Relaxed structures from a DFT study of interstitial H in amorphous InGaZnO4 of low density (5.53 g/cm³)

They can include metastable forms and reference structures, such as a clean host or a free molecule. Learned potentials proposed many of the starting structures, and made any amorphous part.

A periodic cell (Ga24HIn24O96Zn24, charge +1), relaxed in HSE06:
169
Lattice="12.9385 0 0 0 12.9385 0 0 0 12.9385" pbc="T T T"
O 10.413 4.186 0.03
O 9.179 11.629 0.038
O 4.839 4.96 0.086
O 1.087 8.058 0.273
Ga 7.431 11.099 0.381
O 4.02 9.833 0.529
Ga 3.064 0.503 0.612
O 9.702 7.176 0.606
O 1.24 0.025 0.843
O 5.601 2.06 0.844
O 7.475 4.954 0.802
O 2.196 5.208 0.816
Zn 0.633 1.817 0.941
Ga 9.395 0.346 0.988
O 2.722 2.321 1.196
O 11.243 0.062 1.429
O 12.783 3.45 1.354
O 5.612 7.489 1.394
In 12.772 11.44 1.389
Zn 6.139 3.726 1.615
Zn 10.763 8.266 1.619
In 4.043 6.116 1.661
O 1.674 10.216 1.651
O 4.241 12.595 1.669
O 7.72 12.812 1.834
In 10.814 3.524 1.994
O 6.942 10.252 1.961
Ga 0.853 4.805 2.082
In 8.551 6.232 2.101
O 11.915 9.568 2.176
In 1.078 8.214 2.354
In 3.612 10.754 2.396
In 5.862 0.775 2.536
O 12.911 6.372 2.489
O 9.723 1.855 2.598
Ga 6.296 8.706 2.663
O 4.567 4.367 2.809
Ga 3.204 3.044 2.874
O 2.893 7.266 2.894
O 9.202 4.494 2.972
O 6.85 2.664 3.292
O 10.279 7.178 3.296
Zn 11.004 0.283 3.353
O 7.439 7.433 3.423
Zn 7.717 11.516 3.375
O 1.7 3.904 3.485
O 4.227 1.769 3.703
Ga 8.624 2.905 3.737
O 4.846 9.396 3.689
O 12.568 11.729 3.702
O 11.8 4.228 3.759
Ga 11.636 6.058 3.842
Ga 12.181 9.965 4.008
O 0.692 8.885 4.261
O 3.383 11.681 4.264
O 6.188 12.496 4.261
Zn 3.892 7.738 4.418
Zn 9.16 8.29 4.456
O 8.237 9.999 4.479
O 9.611 12.445 4.511
O 1.513 1.171 4.616
Ga 3.229 0.513 4.669
In 0.21 2.88 4.684
In 5.535 3.553 4.69
O 11.756 1.313 4.918
Zn 4.95 10.829 5.116
Zn 7.02 6.667 5.325
O 10.889 9.646 5.261
O 7.033 4.767 5.428
O 9.02 2.65 5.51
O 12.188 6.519 5.522
Ga 9.45 10.913 5.486
In 0.199 12.683 5.547
O 3.759 3.757 5.683
O 5.21 7.154 5.687
Zn 0.787 7.721 5.764
In 10.005 0.909 6.142
O 2.593 6.995 6.115
O 8.699 7.297 6.103
In 6.282 0.282 6.217
Zn 2.667 5.123 6.272
O 3.929 0.765 6.385
O 6.102 2.351 6.479
O 12.899 3.865 6.523
O 1.566 11.498 6.64
O 11.463 11.934 6.814
O 8.24 12.912 6.827
In 7.823 3.613 6.941
Ga 11.965 5.397 6.915
O 5.591 11.338 6.853
H 9.657 5.908 7.031
Ga 4.165 7.483 7.137
O 0.304 8.779 7.292
O 3.96 9.291 7.264
O 9.167 10.26 7.25
In 11.495 9.889 7.402
O 0.63 0.929 7.454
In 4.16 2.724 7.454
O 10.176 5.213 7.505
Ga 8.814 8.417 7.508
In 2.531 0.033 7.768
In 2.002 9.908 7.835
Zn 12.551 2.536 7.857
O 10.894 1.5 7.984
O 2.602 4.316 8.049
O 10.523 8.181 8.238
Zn 8.248 11.667 8.248
O 12.869 5.969 8.398
Ga 4.952 10.506 8.436
O 8.097 2.451 8.667
O 7.761 5.067 8.7
O 7.449 8.151 8.671
In 12.241 12.715 8.694
O 4.526 6.695 8.798
O 3.325 11.386 8.944
O 3.286 1.533 8.988
O 5.261 3.728 8.997
Zn 0.284 7.744 9.037
Ga 1.173 4.839 9.081
O 12.519 10.682 9.172
Zn 6.529 6.506 9.251
O 2.094 8.411 9.257
O 6.573 11.213 9.319
Ga 9.483 5.092 9.385
O 0.272 3.31 9.602
In 9.673 1.548 9.697
Zn 3.8 4.775 9.697
Ga 6.82 3.172 9.751
O 5.021 9.255 9.945
O 8.628 12.648 9.945
Ga 3.679 7.962 10.006
O 0.986 0.009 10.101
Ga 10.431 8.233 10.096
O 10.232 3.583 10.191
O 2.181 5.738 10.329
In 7.301 9.378 10.295
O 11.086 0.169 10.459
O 6.266 1.446 10.534
In 1.683 1.936 10.454
O 9.881 6.497 10.506
O 9.426 9.726 10.451
Ga 6.887 12.614 10.511
O 12.21 8.381 10.635
Zn 4.403 1.677 10.674
Zn 2.584 11.857 10.724
Ga 12.877 10.097 10.916
O 3.225 3.236 11.058
O 6.287 6.904 11.223
Zn 9.998 11.508 11.244
O 7.256 4.027 11.303
O 1.714 10.302 11.419
In 11.924 3.634 11.486
Zn 12.6 0.065 11.71
O 3.239 0.47 11.721
O 12.517 5.561 11.832
O 3.401 7.761 11.834
O 0.12 1.973 11.961
In 1.447 6.396 12.111
Ga 6.444 5.416 12.238
O 12.116 11.164 12.225
O 6.469 12.3 12.237
Zn 10.707 6.127 12.314
O 7.028 9.566 12.271
In 5.311 8.486 12.505
O 8.79 1.604 12.635
Zn 8.671 3.534 12.555
Zn 6.87 1.237 12.679
Ga 2.359 9.371 12.848
Zn 3.381 3.697 12.872

A periodic cell (Ga24HIn24O96Zn24, charge +1), relaxed in r2SCAN:
169
Lattice="12.9385 0 0 0 12.9385 0 0 0 12.9385" pbc="T T T"
O 4.815 4.99 0.039
O 10.427 4.242 0.086
O 9.189 11.619 0.05
O 1.045 8.081 0.257
Ga 7.414 11.137 0.354
O 4.009 9.864 0.5
Ga 3.092 0.527 0.602
O 9.697 7.223 0.577
O 1.264 0.024 0.836
O 5.608 2.1 0.816
O 7.458 5.004 0.813
O 2.184 5.221 0.817
Ga 9.412 0.365 0.958
Zn 0.655 1.812 0.976
O 2.737 2.334 1.227
O 5.586 7.519 1.349
O 11.267 0.06 1.428
O 12.801 3.447 1.367
In 12.781 11.437 1.382
Zn 6.182 3.749 1.613
In 4.05 6.117 1.642
Zn 10.771 8.279 1.601
O 1.666 10.218 1.666
O 4.259 12.613 1.669
O 7.735 12.846 1.813
O 6.892 10.289 1.936
In 10.822 3.535 2.014
Ga 0.856 4.825 2.095
In 8.55 6.246 2.088
O 11.93 9.556 2.195
In 1.067 8.194 2.346
In 3.612 10.769 2.392
In 5.874 0.81 2.516
O 12.865 6.372 2.51
O 9.725 1.84 2.563
Ga 6.242 8.727 2.615
O 4.61 4.391 2.816
Ga 3.24 3.08 2.908
O 2.88 7.253 2.884
O 9.215 4.514 3.012
Zn 11 0.28 3.345
O 6.868 2.678 3.278
O 10.234 7.231 3.288
Zn 7.696 11.546 3.286
O 7.407 7.485 3.384
O 1.728 3.952 3.507
O 4.264 1.787 3.714
Ga 8.639 2.892 3.723
O 4.822 9.397 3.69
O 12.564 11.704 3.74
O 11.795 4.239 3.79
Ga 11.559 6.06 3.854
Ga 12.253 9.941 4.014
O 0.736 8.831 4.292
O 3.396 11.69 4.274
O 6.214 12.523 4.272
Zn 3.866 7.723 4.404
Zn 9.023 8.404 4.355
O 8.119 10.097 4.51
O 9.667 12.422 4.535
O 1.545 1.19 4.595
Ga 3.259 0.529 4.663
In 0.243 2.91 4.703
In 5.614 3.576 4.741
O 11.788 1.323 4.887
Zn 4.967 10.828 5.112
Zn 6.992 6.686 5.305
O 11.016 9.288 5.279
O 7.141 4.793 5.433
H 11.253 8.337 5.407
O 9.047 2.572 5.479
In 0.231 12.706 5.546
O 11.994 6.6 5.574
O 3.789 3.773 5.674
O 5.165 7.102 5.662
Ga 8.902 11.213 5.688
Zn 0.753 7.652 5.814
O 8.619 7.434 5.98
O 2.549 6.967 6.127
In 6.231 0.328 6.241
In 10.088 0.897 6.157
Zn 2.623 5.088 6.255
O 3.959 0.776 6.389
O 6.179 2.389 6.519
O 12.898 3.941 6.514
O 1.597 11.53 6.635
O 5.617 11.324 6.848
O 11.484 11.954 6.815
O 8.255 12.691 6.759
In 8.145 3.778 6.946
Ga 11.75 5.374 6.945
Ga 4.138 7.456 7.125
O 0.261 8.812 7.274
O 3.961 9.275 7.262
O 9.178 10.226 7.28
O 0.636 0.989 7.44
In 4.208 2.756 7.462
Ga 8.819 8.337 7.493
In 11.439 9.942 7.463
O 10.142 4.797 7.617
In 2.54 0.062 7.79
Zn 12.514 2.594 7.834
In 1.987 9.919 7.822
O 10.892 1.499 8.028
O 2.568 4.298 8.039
O 10.528 8.138 8.224
O 12.79 5.99 8.358
Ga 4.954 10.487 8.438
Zn 8.295 11.601 8.381
O 8.141 2.422 8.618
O 7.437 8.107 8.65
In 12.261 12.758 8.709
O 7.732 5.019 8.83
O 4.505 6.683 8.793
O 3.34 11.387 8.949
O 3.31 1.561 8.996
O 5.235 3.757 9.039
Ga 1.112 4.859 9.023
Zn 0.258 7.739 9.005
O 12.525 10.706 9.18
Zn 6.497 6.478 9.255
O 2.056 8.425 9.25
O 6.565 11.185 9.337
Ga 9.552 5.06 9.371
O 0.223 3.33 9.608
Ga 6.877 3.26 9.663
Zn 3.755 4.785 9.706
In 9.655 1.542 9.781
Ga 3.638 7.944 9.991
O 5 9.23 9.971
O 8.618 12.624 9.988
O 1.012 0.02 10.091
Ga 10.438 8.205 10.092
O 2.137 5.772 10.267
In 7.313 9.316 10.297
In 1.688 1.968 10.441
O 10.119 3.555 10.409
O 9.444 9.725 10.419
O 11.098 0.153 10.493
O 6.289 1.462 10.479
O 9.896 6.476 10.513
Ga 6.845 12.615 10.517
O 12.218 8.377 10.626
Zn 4.441 1.757 10.673
Zn 2.621 11.88 10.734
Ga 12.889 10.09 10.913
O 3.212 3.274 11.071
O 6.314 6.918 11.214
Zn 10.031 11.485 11.272
O 7.193 3.945 11.351
O 1.723 10.329 11.412
In 11.949 3.635 11.544
Zn 12.632 0.06 11.725
O 3.266 0.508 11.708
O 12.518 5.582 11.835
O 3.361 7.747 11.827
O 0.149 1.961 11.985
In 1.459 6.41 12.092
Ga 6.452 5.412 12.23
O 12.114 11.155 12.225
Zn 8.803 3.536 12.336
Zn 10.731 6.161 12.33
O 7.026 9.595 12.263
O 6.449 12.366 12.259
O 8.839 1.588 12.546
In 5.288 8.508 12.45
Zn 6.887 1.354 12.601
Ga 2.341 9.382 12.848
Zn 3.399 3.687 12.895

A periodic cell (Ga24HIn24O96Zn24, charge +1), relaxed in HSE06:
169
Lattice="12.9385 0 0 0 12.9385 0 0 0 12.9385" pbc="T T T"
O 9.172 11.602 0.041
O 10.43 4.225 0.081
O 4.807 4.976 0.058
O 1.08 8.062 0.264
Ga 7.407 11.103 0.331
O 4.012 9.839 0.51
Ga 3.085 0.516 0.6
O 9.71 7.206 0.598
O 1.256 0.026 0.841
O 5.628 2.087 0.847
O 7.439 5.015 0.839
O 2.178 5.215 0.823
Ga 9.401 0.334 0.966
Zn 0.675 1.829 0.955
O 2.743 2.326 1.225
O 11.24 0.023 1.441
O 12.795 3.444 1.386
O 5.563 7.501 1.364
In 12.782 11.435 1.376
Zn 6.188 3.739 1.64
Zn 10.777 8.275 1.623
In 4.049 6.089 1.663
O 1.668 10.212 1.658
O 4.256 12.605 1.663
O 7.729 12.839 1.823
O 6.907 10.253 1.913
In 10.819 3.539 2.014
Ga 0.851 4.818 2.105
In 8.557 6.242 2.091
O 11.936 9.568 2.191
In 1.092 8.188 2.343
In 3.604 10.77 2.38
In 5.867 0.804 2.528
O 12.885 6.377 2.521
O 9.742 1.854 2.583
Ga 6.235 8.712 2.611
O 4.608 4.377 2.833
Ga 3.243 3.069 2.906
O 2.888 7.237 2.885
O 9.215 4.513 3.006
O 6.872 2.671 3.31
O 10.242 7.227 3.298
Zn 7.663 11.518 3.266
Zn 11.01 0.283 3.351
O 7.413 7.481 3.375
O 1.727 3.931 3.504
O 4.253 1.775 3.716
Ga 8.649 2.894 3.73
O 4.82 9.403 3.671
O 11.806 4.249 3.776
O 12.581 11.705 3.75
Ga 11.576 6.067 3.858
Ga 12.272 9.944 4.004
O 0.743 8.823 4.276
O 3.389 11.694 4.255
O 6.206 12.518 4.265
Zn 3.863 7.736 4.404
Zn 9.021 8.398 4.363
O 8.158 10.114 4.496
O 1.538 1.195 4.625
O 9.698 12.443 4.565
Ga 3.244 0.525 4.667
In 0.235 2.914 4.701
In 5.624 3.558 4.763
O 11.798 1.331 4.896
Zn 4.942 10.829 5.107
Zn 6.988 6.679 5.309
O 11.044 9.293 5.277
H 11.274 8.347 5.406
O 9.052 2.593 5.49
O 7.123 4.788 5.471
O 12.005 6.593 5.577
In 0.224 12.709 5.553
O 3.819 3.776 5.702
O 5.168 7.128 5.663
Ga 8.918 11.229 5.681
Zn 0.758 7.659 5.813
O 8.6 7.457 5.992
In 10.088 0.917 6.145
O 2.558 6.966 6.127
In 6.227 0.319 6.224
Zn 2.643 5.088 6.275
O 3.951 0.77 6.388
O 6.172 2.361 6.522
O 12.882 3.934 6.507
O 1.593 11.538 6.634
O 8.247 12.702 6.741
O 5.612 11.332 6.838
O 11.499 11.951 6.825
In 8.155 3.789 6.957
Ga 11.755 5.375 6.951
Ga 4.14 7.473 7.121
O 3.951 9.291 7.233
O 0.268 8.83 7.269
O 9.181 10.242 7.269
O 0.633 0.976 7.459
In 4.22 2.743 7.468
Ga 8.82 8.361 7.495
In 11.449 9.95 7.458
O 10.144 4.813 7.626
In 2.537 0.066 7.777
Zn 12.526 2.588 7.831
In 1.994 9.925 7.8
O 10.892 1.496 8.007
O 2.561 4.3 8.05
O 10.527 8.171 8.223
O 12.804 5.998 8.351
Ga 4.944 10.504 8.419
Zn 8.285 11.622 8.361
O 8.14 2.445 8.624
O 7.464 8.112 8.673
In 12.261 12.753 8.707
O 7.732 5.022 8.839
O 4.504 6.697 8.783
O 3.33 11.396 8.933
O 3.295 1.56 8.984
O 5.229 3.738 9.05
Ga 1.111 4.868 9.033
Zn 0.261 7.756 9.002
O 2.067 8.438 9.227
O 12.505 10.714 9.187
Zn 6.503 6.495 9.272
O 6.563 11.212 9.327
Ga 9.546 5.062 9.377
O 0.225 3.335 9.605
In 9.666 1.548 9.739
Ga 6.875 3.265 9.677
Zn 3.748 4.783 9.698
O 5.012 9.243 9.914
Ga 3.647 7.967 9.972
O 8.618 12.65 9.967
O 1.002 0.032 10.1
Ga 10.427 8.22 10.087
O 2.129 5.771 10.283
In 7.291 9.353 10.278
In 1.678 1.971 10.429
O 10.127 3.547 10.401
O 9.422 9.729 10.42
O 11.091 0.165 10.472
O 6.282 1.467 10.492
O 9.909 6.482 10.502
Ga 6.854 12.634 10.506
O 12.205 8.394 10.619
Zn 4.425 1.747 10.659
Zn 2.607 11.881 10.723
Ga 12.883 10.1 10.913
O 3.193 3.262 11.068
O 6.281 6.891 11.232
Zn 10.019 11.493 11.261
O 7.206 3.952 11.359
O 1.715 10.328 11.415
In 11.946 3.641 11.536
Zn 12.618 0.074 11.713
O 3.267 0.497 11.711
O 12.521 5.572 11.846
O 3.371 7.772 11.8
O 0.144 1.979 11.975
In 1.458 6.395 12.102
O 6.996 9.572 12.24
O 12.117 11.167 12.223
O 6.462 12.342 12.24
Zn 8.815 3.5 12.328
Ga 6.444 5.394 12.251
Zn 10.718 6.149 12.322
In 5.285 8.472 12.47
Zn 6.883 1.315 12.627
O 8.829 1.571 12.584
Ga 2.352 9.374 12.835
Zn 3.383 3.688 12.888

A periodic cell (Ga24HIn24O96Zn24, charge +1), relaxed in r2SCAN:
169
Lattice="12.9385 0 0 0 12.9385 0 0 0 12.9385" pbc="T T T"
O 9.175 11.642 0.047
O 10.418 4.255 0.092
O 1.038 8.106 0.279
Ga 7.401 11.169 0.445
O 4.013 9.902 0.522
Ga 3.06 0.473 0.639
O 9.687 7.216 0.572
O 1.231 0.009 0.838
O 5.585 2.108 0.795
O 7.463 4.989 0.767
O 2.187 5.191 0.791
Ga 9.415 0.367 0.989
Zn 0.65 1.807 0.97
O 2.724 2.308 1.199
O 12.777 3.455 1.298
O 11.264 0.063 1.445
O 5.588 7.52 1.383
In 12.774 11.428 1.419
Zn 6.165 3.766 1.593
In 4.037 6.124 1.598
Zn 10.766 8.254 1.615
O 1.69 10.226 1.705
O 4.226 12.618 1.744
O 7.7 12.813 1.791
In 10.804 3.513 2.007
O 6.746 10.315 1.994
Ga 0.844 4.816 2.063
In 8.541 6.228 2.076
O 11.926 9.533 2.202
In 1.034 8.211 2.371
In 5.857 0.841 2.532
O 12.858 6.356 2.489
In 3.683 10.732 2.459
O 9.69 1.82 2.553
Ga 6.24 8.705 2.704
O 4.567 4.388 2.778
Ga 3.211 3.057 2.871
O 2.829 7.204 2.858
O 9.197 4.495 2.984
O 6.823 2.724 3.26
O 10.248 7.16 3.287
Zn 10.991 0.282 3.368
O 7.399 7.421 3.417
Zn 7.598 11.524 3.401
O 1.696 3.911 3.46
O 4.234 1.802 3.726
Ga 8.598 2.891 3.699
O 12.552 11.71 3.716
O 11.797 4.186 3.772
O 4.769 9.293 3.772
Ga 11.588 6.019 3.86
Ga 12.19 9.939 4.041
O 6.242 12.64 4.245
O 0.693 8.851 4.309
O 3.416 11.631 4.345
Zn 3.803 7.554 4.404
Zn 9.108 8.241 4.439
O 8.251 9.986 4.384
O 1.556 1.137 4.571
O 9.603 12.458 4.551
Ga 3.282 0.489 4.671
In 0.249 2.853 4.664
In 5.509 3.601 4.72
O 11.771 1.309 4.921
Zn 6.927 6.678 5.302
O 10.886 9.617 5.279
O 9.069 2.595 5.435
O 7.083 4.78 5.399
Zn 4.626 10.508 5.421
Ga 9.456 10.87 5.415
In 0.229 12.688 5.542
O 12.084 6.489 5.557
O 3.71 3.796 5.712
O 5.104 7.052 5.692
Zn 0.72 7.646 5.796
O 2.472 6.837 6.14
O 8.534 7.39 6.109
In 6.23 0.275 6.218
In 10.02 0.876 6.186
Zn 2.287 4.907 6.311
O 3.978 0.769 6.391
O 6.139 2.399 6.507
O 0.229 3.96 6.478
O 1.605 11.528 6.637
O 11.489 11.966 6.827
In 7.964 3.605 6.863
Ga 11.887 5.33 6.943
O 5.6 11.28 6.891
O 8.181 0.147 6.961
Ga 4.012 7.397 7.118
O 3.916 9.273 7.148
O 9.148 10.334 7.217
O 0.279 8.782 7.283
O 0.67 0.998 7.444
In 11.481 9.913 7.42
In 4.205 2.785 7.475
Ga 8.773 8.499 7.496
O 10.352 4.652 7.627
H 8.261 6.057 7.713
In 2.566 0.06 7.787
Zn 12.565 2.618 7.813
In 1.958 9.932 7.856
O 10.936 1.53 8.015
O 2.6 4.255 8.154
O 10.477 8.198 8.218
Zn 8.212 11.704 8.24
O 7.946 5.468 8.431
O 12.879 5.979 8.372
Ga 4.966 10.474 8.48
O 7.398 8.259 8.664
In 12.282 12.755 8.699
O 8.225 2.756 8.751
O 4.486 6.711 8.803
O 3.334 11.364 8.949
O 3.386 1.531 9.011
O 5.349 3.888 8.964
Zn 0.276 7.738 9.013
Ga 1.156 4.865 9.131
Zn 6.449 6.63 9.25
O 2.091 8.393 9.231
O 12.602 10.692 9.156
Ga 9.705 4.977 9.318
O 6.587 11.209 9.366
O 0.231 3.331 9.621
In 9.706 1.553 9.742
Zn 3.813 4.773 9.741
Ga 6.766 3.113 9.775
Ga 3.644 7.947 10.039
O 4.989 9.249 9.97
O 8.647 12.67 9.956
O 1.045 0.02 10.075
Ga 10.44 8.187 10.081
In 1.707 1.974 10.398
O 10.188 3.528 10.446
O 2.202 5.759 10.353
In 7.361 9.395 10.359
O 11.131 0.144 10.488
O 6.275 1.446 10.497
O 9.938 6.429 10.465
O 9.483 9.713 10.482
Ga 6.916 12.608 10.548
O 12.223 8.367 10.615
Zn 2.611 11.838 10.732
Zn 4.416 1.612 10.765
Ga 12.885 10.082 10.913
O 3.28 3.221 11.061
O 7.312 4.148 11.183
O 6.321 6.981 11.21
Zn 10.059 11.496 11.288
O 1.723 10.294 11.418
In 11.988 3.626 11.62
Zn 12.674 0.045 11.72
O 3.261 0.42 11.753
O 12.527 5.593 11.826
O 3.387 7.765 11.874
O 0.2 1.946 11.971
In 1.453 6.442 12.124
Ga 6.464 5.462 12.204
O 12.122 11.15 12.229
Zn 8.8 3.555 12.303
Zn 10.72 6.157 12.312
O 7.043 9.623 12.326
O 6.439 12.357 12.264
In 5.301 8.55 12.505
O 8.828 1.617 12.58
Zn 6.927 1.271 12.735
Zn 3.409 3.672 12.882
O 4.831 4.991 12.934
Ga 2.335 9.418 12.903

A periodic cell (Ga24HIn24O96Zn24, charge +1), relaxed in HSE06:
169
Lattice="12.9385 0 0 0 12.9385 0 0 0 12.9385" pbc="T T T"
O 4.815 4.973 0.018
O 9.168 11.627 0.042
O 10.416 4.239 0.087
O 1.075 8.084 0.285
Ga 7.406 11.135 0.424
O 4.017 9.869 0.542
Ga 3.052 0.457 0.635
O 9.697 7.202 0.598
O 1.22 0.013 0.836
O 5.603 2.083 0.834
O 7.438 4.995 0.794
O 2.177 5.185 0.798
Zn 0.668 1.826 0.946
Ga 9.408 0.342 0.995
O 2.727 2.295 1.194
O 12.764 3.45 1.315
O 5.568 7.497 1.39
In 12.771 11.431 1.416
O 11.238 0.031 1.465
Zn 6.167 3.745 1.616
In 4.032 6.096 1.618
Zn 10.763 8.256 1.646
O 1.687 10.22 1.692
O 4.216 12.605 1.743
O 7.692 12.804 1.789
In 10.795 3.516 2.008
O 6.791 10.275 1.975
Ga 0.832 4.807 2.07
In 8.543 6.22 2.076
O 11.936 9.544 2.204
In 1.055 8.205 2.365
O 12.874 6.36 2.498
In 3.659 10.73 2.453
In 5.844 0.824 2.551
O 9.7 1.831 2.572
Ga 6.233 8.689 2.689
O 4.558 4.368 2.791
Ga 3.206 3.04 2.866
O 2.839 7.194 2.856
O 9.191 4.49 2.978
O 6.82 2.71 3.294
O 10.251 7.152 3.3
Zn 10.992 0.285 3.381
O 7.396 7.41 3.406
Zn 7.594 11.501 3.384
O 1.689 3.886 3.451
O 4.216 1.785 3.729
Ga 8.6 2.891 3.707
O 4.773 9.304 3.747
O 12.57 11.719 3.726
O 11.803 4.197 3.758
Ga 11.603 6.025 3.863
Ga 12.223 9.948 4.036
O 6.247 12.624 4.244
O 0.715 8.85 4.292
O 3.413 11.634 4.334
Zn 3.801 7.577 4.404
Zn 9.09 8.225 4.439
O 8.305 9.99 4.357
O 1.541 1.143 4.604
O 9.619 12.466 4.579
Ga 3.26 0.484 4.682
In 0.239 2.86 4.665
In 5.496 3.585 4.726
O 11.771 1.323 4.933
Zn 6.926 6.663 5.305
O 10.932 9.637 5.288
O 9.058 2.613 5.449
O 7.043 4.766 5.436
Zn 4.633 10.519 5.403
Ga 9.494 10.864 5.404
O 12.108 6.487 5.553
In 0.211 12.699 5.554
O 3.718 3.791 5.729
O 5.111 7.079 5.686
Zn 0.729 7.662 5.797
O 2.486 6.847 6.14
O 8.521 7.402 6.119
In 6.228 0.271 6.206
In 10.008 0.893 6.181
Zn 2.306 4.917 6.319
O 3.967 0.761 6.394
O 6.114 2.377 6.504
O 0.231 3.959 6.471
O 1.59 11.542 6.641
O 11.495 11.971 6.84
In 7.913 3.57 6.87
Ga 11.918 5.345 6.948
O 5.606 11.289 6.879
O 8.166 0.187 6.96
Ga 4.024 7.41 7.112
O 3.922 9.285 7.12
O 9.143 10.345 7.198
O 0.296 8.812 7.279
In 11.498 9.929 7.42
O 0.658 0.994 7.469
In 4.198 2.778 7.48
Ga 8.782 8.514 7.495
O 10.402 4.675 7.653
H 8.263 6.047 7.721
In 2.553 0.066 7.779
Zn 12.557 2.624 7.806
In 1.987 9.936 7.82
O 10.927 1.531 7.998
O 2.601 4.263 8.159
O 10.485 8.236 8.216
Zn 8.215 11.726 8.216
O 7.962 5.463 8.443
O 12.928 6.007 8.353
Ga 4.968 10.496 8.461
O 7.437 8.26 8.69
In 12.276 12.758 8.703
O 8.204 2.756 8.753
O 4.496 6.726 8.792
O 3.332 11.375 8.927
O 3.356 1.536 8.998
O 5.339 3.862 8.972
Zn 0.296 7.768 9.012
Ga 1.164 4.877 9.135
O 2.116 8.418 9.206
O 12.564 10.71 9.171
Ga 9.718 4.995 9.315
Zn 6.464 6.651 9.267
O 6.594 11.232 9.351
O 0.229 3.349 9.613
In 9.708 1.564 9.706
Zn 3.81 4.772 9.736
Ga 6.756 3.104 9.794
O 5.012 9.261 9.919
O 8.649 12.697 9.937
Ga 3.664 7.973 10.019
O 1.036 0.034 10.086
Ga 10.441 8.209 10.075
In 7.354 9.436 10.342
In 1.684 1.986 10.376
O 10.181 3.528 10.436
O 2.2 5.759 10.368
O 11.125 0.168 10.475
O 6.25 1.438 10.492
O 9.954 6.446 10.459
O 9.473 9.721 10.485
Ga 6.924 12.629 10.532
O 12.223 8.385 10.607
Zn 4.387 1.597 10.749
Zn 2.6 11.837 10.717
Ga 12.881 10.097 10.914
O 3.252 3.205 11.058
O 7.295 4.121 11.213
O 6.289 6.945 11.226
Zn 10.058 11.508 11.281
O 1.716 10.296 11.421
In 11.974 3.633 11.608
Zn 12.664 0.061 11.712
O 3.274 0.391 11.76
O 12.527 5.582 11.84
O 3.399 7.793 11.845
O 0.191 1.971 11.957
In 1.449 6.425 12.132
Ga 6.448 5.437 12.225
O 12.125 11.165 12.229
O 6.461 12.328 12.242
Zn 8.803 3.522 12.3
Zn 10.706 6.149 12.31
O 7.02 9.599 12.302
In 5.302 8.518 12.519
O 8.818 1.601 12.616
Zn 6.926 1.216 12.778
Zn 3.384 3.674 12.873
Ga 2.349 9.407 12.887
